Relaxed structures: C2/c Y2MoO6(100) on I-42m Cu2ZnGeSe4(001)

1 cell of Y2MoO6(100) on 2 of Cu2ZnGeSe4(001), with [001] along [100]; the film is strained by +4.2% and +1.3% in the plane and −1.7% along its normal. The learned potential PET-MAD placed the film on the substrate, for up to three pairs of terminations. DFT then relaxed up to 6 Å on each side of the interface, with the rest of the substrate held and the rest of the film rigid, and the same atoms of each slab alone.

The interface (16 Cu, 8 Ge, 12 Mo, 72 O, 32 Se, 24 Y and 8 Zn atoms), relaxed in r2SCAN+rVV10:
172
Lattice="5.5615 0 0 0 11.123 0 0 0 57.6" pbc="T T F"
Cu 2.776 0.016 6.566
Cu 2.776 5.577 6.566
Se 4.402 1.509 6.755
Se 1.171 4.062 6.755
Se 4.402 7.07 6.755
Se 1.171 9.623 6.755
Zn 2.779 2.779 8.167
Ge 5.56 5.56 8.227
Zn 2.779 8.341 8.167
Ge 5.56 11.121 8.227
Se 1.375 1.36 9.664
Se 4.185 4.201 9.665
Se 1.375 6.921 9.664
Se 4.185 9.762 9.665
Cu 2.781 0 11.006
Cu 0 2.781 11.006
Cu 2.781 5.561 11.006
Cu 0 8.342 11.006
Se 4.144 1.417 12.351
Se 1.417 4.144 12.351
Se 4.144 6.979 12.351
Se 1.417 9.706 12.351
Zn 0 0 13.79
Ge 2.781 2.781 13.79
Zn 0 5.561 13.79
Ge 2.781 8.342 13.79
Se 1.417 1.417 15.23
Se 4.144 4.144 15.23
Se 1.417 6.979 15.23
Se 4.144 9.706 15.23
Cu 2.781 0 16.574
Cu 0 2.781 16.574
Cu 2.781 5.561 16.574
Cu 0 8.342 16.574
Se 4.198 1.363 17.919
Se 1.363 4.198 17.919
Se 4.198 6.925 17.919
Se 1.363 9.759 17.919
Ge 0 0 19.358
Zn 2.781 2.781 19.358
Ge 0 5.561 19.358
Zn 2.781 8.342 19.358
Se 1.363 1.363 20.798
Se 4.198 4.198 20.798
Se 1.363 6.925 20.798
Se 4.198 9.759 20.798
Cu 0.005 2.789 22.13
Cu 5.537 8.317 22.128
Cu 2.723 11.072 22.146
Cu 2.838 5.611 22.16
Se 4.11 1.414 23.396
Se 1.389 4.205 23.436
Se 1.412 9.625 23.508
Se 4.198 6.983 23.57
Ge 2.732 2.783 24.83
Zn 5.535 0.05 24.856
Zn 5.549 5.435 25.032
Ge 2.816 8.336 25
Se 1.507 1.301 26.201
Se 3.936 4.178 26.309
Se 4.001 9.901 26.456
Se 1.66 6.85 26.578
Cu 0.049 8.384 26.694
Cu 5.336 2.498 27.207
O 3.98 1.821 28.517
O 1.02 3.367 28.575
O 1.984 0.005 28.718
O 4.955 5.494 28.682
Mo 3.066 0.99 29.728
Mo 0.298 4.384 29.766
Y 3.419 6.798 29.776
Y 0.62 9.662 29.81
O 4.461 0.061 30.519
O 1.768 5.225 30.5
O 1.883 8.099 30.66
O 4.657 8.355 30.67
O 2.36 2.25 30.851
O 5.116 3.123 30.889
O 4.517 5.643 31.193
O 1.703 10.819 31.229
Y 0.469 1.265 32.11
Y 3.266 4.092 32.114
Y 0.503 7.009 32.185
Y 3.28 9.475 32.172
O 2.006 5.624 33.236
O 4.781 10.859 33.24
O 4.19 2.328 33.341
O 1.409 3.028 33.341
O 4.607 8.037 33.534
O 1.825 8.441 33.534
O 2.173 0.237 33.764
O 4.958 5.12 33.757
Mo 3.559 1.103 34.488
Mo 0.775 4.249 34.494
Y 3.089 6.977 34.724
Y 0.306 9.5 34.723
O 4.821 0.437 35.642
O 2.037 4.918 35.64
O 2.711 2.082 35.738
O 5.488 3.268 35.739
O 1.211 7.636 36.162
O 3.995 8.838 36.16
O 4.659 5.997 36.257
O 1.883 10.483 36.263
Y 0.834 1.416 37.178
Y 3.614 3.938 37.177
Mo 0.361 6.661 37.413
Mo 3.146 9.815 37.408
O 1.771 5.832 38.184
O 4.552 10.647 38.185
O 4.869 2.45 38.352
O 2.089 2.908 38.35
O 5.275 7.863 38.559
O 2.496 8.617 38.559
O 1.913 0.088 38.658
O 4.699 5.27 38.654
Y 3.413 1.476 39.759
Y 0.63 3.876 39.755
Y 3.41 6.725 39.757
Y 0.63 9.756 39.756
O 4.91 0.089 40.857
O 2.123 5.269 40.859
O 1.548 7.863 40.953
O 4.327 8.617 40.953
O 1.953 2.449 41.163
O 4.733 2.909 41.162
O 5.048 5.837 41.33
O 2.272 10.644 41.333
Mo 0.897 6.664 42.102
Mo 3.676 9.811 42.108
Y 0.428 1.415 42.337
Y 3.206 3.939 42.336
O 2.16 5.998 43.255
O 4.937 10.479 43.254
O 0.05 7.643 43.351
O 2.827 8.83 43.353
O 4.111 2.074 43.776
O 1.334 3.277 43.773
O 1.998 0.435 43.871
O 4.784 4.921 43.876
Y 3.734 6.977 44.791
Y 0.953 9.5 44.79
Mo 3.261 1.099 45.026
Mo 0.485 4.253 45.021
O 4.672 0.271 45.797
O 1.891 5.085 45.799
O 2.211 8.036 45.985
O 4.992 8.445 45.984
O 2.623 2.324 46.165
O 5.403 3.033 46.162
O 4.832 5.632 46.288
O 2.055 10.85 46.284
Y 0.772 7 47.35
Y 3.551 9.479 47.349
Y 0.783 1.281 47.407
Y 3.565 4.078 47.409
O 2.359 5.678 48.263
O 5.144 10.8 48.261
O 4.493 2.24 48.657
O 1.713 3.116 48.657
O 4.962 8.083 48.9
O 2.182 8.394 48.894
O 2.317 0.168 49.096
O 5.095 5.184 49.099
Y 3.403 6.739 49.68
Y 0.622 9.737 49.68
Mo 3.729 1.089 49.876
Mo 0.951 4.267 49.878
O 1.952 5.383 50.865
O 4.735 11.098 50.862
O 2.977 2.073 51.019
O 0.201 3.282 51.021

The strained slab of C2/c Y2MoO6(100) alone (12 Mo, 72 O and 24 Y atoms), relaxed in r2SCAN+rVV10:
108
Lattice="5.5615 0 0 0 11.123 0 0 0 35.84" pbc="T T F"
O 3.802 2.088 6.707
O 1.016 3.246 6.701
O 4.858 5.377 6.879
O 2.081 11.082 6.874
Mo 3.077 1.086 7.854
Mo 0.302 4.252 7.852
Y 3.426 6.74 8.053
Y 0.645 9.727 8.053
O 4.511 0.183 8.62
O 1.731 5.164 8.616
O 1.863 8.078 8.831
O 4.644 8.39 8.829
O 2.31 2.233 9.068
O 5.093 3.118 9.076
O 4.447 5.681 9.489
O 1.676 10.797 9.478
Y 0.443 1.275 10.303
Y 3.223 4.075 10.305
Y 0.482 7.001 10.378
Y 3.264 9.467 10.376
O 1.968 5.611 11.421
O 4.755 10.853 11.42
O 4.166 2.324 11.533
O 1.385 3.017 11.537
O 4.593 8.036 11.726
O 1.812 8.433 11.726
O 2.152 0.227 11.976
O 4.927 5.109 11.979
Mo 3.54 1.097 12.682
Mo 0.757 4.243 12.688
Y 3.071 6.971 12.918
Y 0.287 9.495 12.916
O 4.803 0.431 13.835
O 2.018 4.912 13.834
O 2.693 2.076 13.931
O 5.47 3.262 13.933
O 1.193 7.63 14.356
O 3.977 8.832 14.354
O 4.641 5.991 14.451
O 1.865 10.477 14.456
Y 0.816 1.41 15.372
Y 3.595 3.932 15.37
Mo 0.342 6.655 15.607
Mo 3.128 9.809 15.602
O 1.753 5.826 16.378
O 4.533 10.641 16.379
O 4.851 2.444 16.546
O 2.07 2.902 16.544
O 4.68 5.264 16.848
O 5.257 7.857 16.753
O 2.478 8.611 16.752
O 1.895 0.082 16.852
Y 0.612 3.87 17.949
Y 0.612 9.75 17.95
Y 3.395 1.47 17.953
Y 3.391 6.719 17.951
O 4.892 0.083 19.051
O 2.104 5.263 19.053
O 1.529 7.857 19.147
O 4.309 8.611 19.147
O 1.935 2.443 19.357
O 4.714 2.903 19.356
O 5.029 5.831 19.524
O 2.253 10.638 19.527
Mo 0.879 6.658 20.296
Mo 3.657 9.805 20.301
Y 0.41 1.409 20.531
Y 3.188 3.933 20.53
O 2.142 5.993 21.449
O 4.919 10.474 21.447
O 0.032 7.638 21.545
O 2.809 8.824 21.547
O 4.093 2.068 21.969
O 1.316 3.271 21.967
O 1.98 0.429 22.064
O 4.765 4.915 22.07
Y 3.716 6.971 22.985
Y 0.934 9.494 22.984
Mo 3.243 1.093 23.22
Mo 0.467 4.247 23.215
O 4.653 0.265 23.991
O 1.872 5.079 23.993
O 2.193 8.03 24.178
O 4.973 8.439 24.178
O 2.604 2.318 24.359
O 5.385 3.027 24.356
O 4.813 5.626 24.482
O 2.036 10.844 24.478
Y 0.753 6.994 25.544
Y 3.533 9.473 25.543
Y 0.764 1.275 25.601
Y 3.547 4.072 25.603
O 2.341 5.672 26.456
O 5.126 10.794 26.455
O 4.475 2.234 26.851
O 1.695 3.11 26.851
O 4.944 8.077 27.094
O 2.163 8.388 27.088
O 2.298 0.162 27.29
O 5.077 5.178 27.293
Y 3.385 6.733 27.874
Y 0.604 9.731 27.874
Mo 3.711 1.083 28.07
Mo 0.933 4.261 28.072
O 1.933 5.377 29.058
O 4.716 11.092 29.056
O 2.959 2.067 29.212
O 0.183 3.276 29.214
